Relaxed structures: Im-3m Na(110) on R-3m GeSb2Te4(0001)

6 cells of Na(110) on 5 of GeSb2Te4(0001), with [1-1-1] along [10-10]; the film is strained by +3.9% and +1.8% in the plane and −2.3% along its normal. The learned potential PET-MAD placed the film on the substrate, for up to three pairs of terminations. DFT then relaxed up to 6 Å on each side of the interface, with the rest of the substrate held and the rest of the film rigid, and the same atoms of each slab alone.

The interface (Ge10Na24Sb20Te40), relaxed in r2SCAN+rVV10:
94
Lattice="0 7.3783 0 -10.6496 -3.6891 0 0 0 50.4" pbc="T T F"
Te -10.648 -1.229 7.457
Te -6.388 -1.229 7.457
Te -8.518 2.46 7.457
Te -4.258 2.46 7.457
Te -2.128 6.149 7.457
Sb -8.514 -2.457 9.156
Sb -10.644 1.232 9.156
Sb -6.384 1.232 9.156
Sb -2.124 1.232 9.156
Sb -4.254 4.921 9.156
Te -10.648 -3.687 11.167
Te -8.518 0.002 11.167
Te -4.259 0.002 11.167
Te -6.389 3.692 11.167
Te -2.129 3.692 11.167
Ge -6.39 -1.23 12.823
Ge -8.52 2.459 12.823
Ge -4.26 2.459 12.823
Ge 0 2.459 12.823
Ge -2.13 6.149 12.823
Te -8.52 -2.459 14.512
Te -6.39 1.23 14.512
Te -2.13 1.23 14.512
Te -4.26 4.919 14.512
Te 0 4.919 14.512
Sb -8.52 0 16.521
Sb -4.26 0 16.521
Sb 0 0 16.521
Sb -6.39 3.689 16.521
Sb -2.13 3.689 16.521
Te -6.39 -1.23 18.221
Te -8.52 2.459 18.221
Te -4.26 2.459 18.221
Te 0 2.459 18.221
Te -2.13 6.149 18.221
Te -8.52 -2.459 21.176
Te -6.39 1.23 21.176
Te -2.13 1.23 21.176
Te -4.26 4.919 21.176
Te 0 4.919 21.176
Sb -8.52 0 22.876
Sb -4.26 0 22.876
Sb 0 0 22.876
Sb -6.39 3.689 22.876
Sb -2.13 3.689 22.876
Te -6.39 -1.23 24.884
Te -8.52 2.459 24.884
Te -4.26 2.459 24.884
Te 0 2.459 24.884
Te -2.13 6.149 24.884
Ge -8.52 -2.459 26.573
Ge -6.39 1.23 26.573
Ge -2.13 1.23 26.573
Ge -4.26 4.919 26.573
Ge 0 4.919 26.573
Te -8.532 0.008 28.268
Te -4.266 0.024 28.304
Te -0.013 0.024 28.298
Te -6.388 3.683 28.278
Te -2.134 3.74 28.307
Sb -6.436 -1.221 30.164
Sb -8.549 2.468 30.158
Sb -4.277 2.501 30.198
Sb -0.023 2.503 30.156
Sb -2.165 6.221 30.219
Te -6.323 1.175 31.939
Te -8.533 -2.529 32
Te -10.623 1.224 32.026
Te -4.286 5 31.982
Te -2.052 1.34 32.095
Na -4.206 0.372 34.115
Na -8.194 2.231 34.09
Na -10.2 -1.004 34.234
Na -6.58 -1.931 34.315
Na -2.862 3.685 34.33
Na -0.836 6.836 34.297
Na -5.286 2.629 37.01
Na -8.346 0.252 37.159
Na -1.706 1.455 37.17
Na -8.781 4.05 37.159
Na -4.774 -1.153 37.277
Na -1.243 5.043 37.257
Na -6.785 -2.243 40.108
Na -10.335 -1.013 40.108
Na -3.235 0.217 40.108
Na -6.785 1.446 40.108
Na -10.335 2.676 40.108
Na -3.235 3.906 40.108
Na -5.01 -1.009 42.995
Na -8.56 0.221 42.995
Na -1.46 1.45 42.995
Na -5.01 2.68 42.995
Na -8.56 3.91 42.995
Na -1.46 5.139 42.995

The strained slab of Im-3m Na(110) alone (Na24), relaxed in r2SCAN+rVV10:
24
Lattice="0 7.3783 0 -10.6496 -3.6891 0 0 0 22.4" pbc="T T F"
Na -6.788 -2.223 6.894
Na -10.338 -1 6.891
Na -3.244 0.25 6.904
Na -6.778 1.47 6.893
Na -10.337 2.687 6.885
Na -3.244 3.932 6.897
Na -5.017 -0.999 9.733
Na -8.561 0.241 9.73
Na -1.464 1.466 9.739
Na -5.025 2.696 9.733
Na -8.577 3.93 9.73
Na -1.465 5.155 9.731
Na -6.793 -2.22 12.627
Na -10.343 -0.99 12.627
Na -3.244 0.24 12.627
Na -6.793 1.47 12.627
Na -10.343 2.699 12.627
Na -3.244 3.929 12.627
Na -5.018 -0.986 15.514
Na -8.568 0.244 15.514
Na -1.468 1.474 15.514
Na -5.018 2.703 15.514
Na -8.568 3.933 15.514
Na -1.468 5.163 15.514
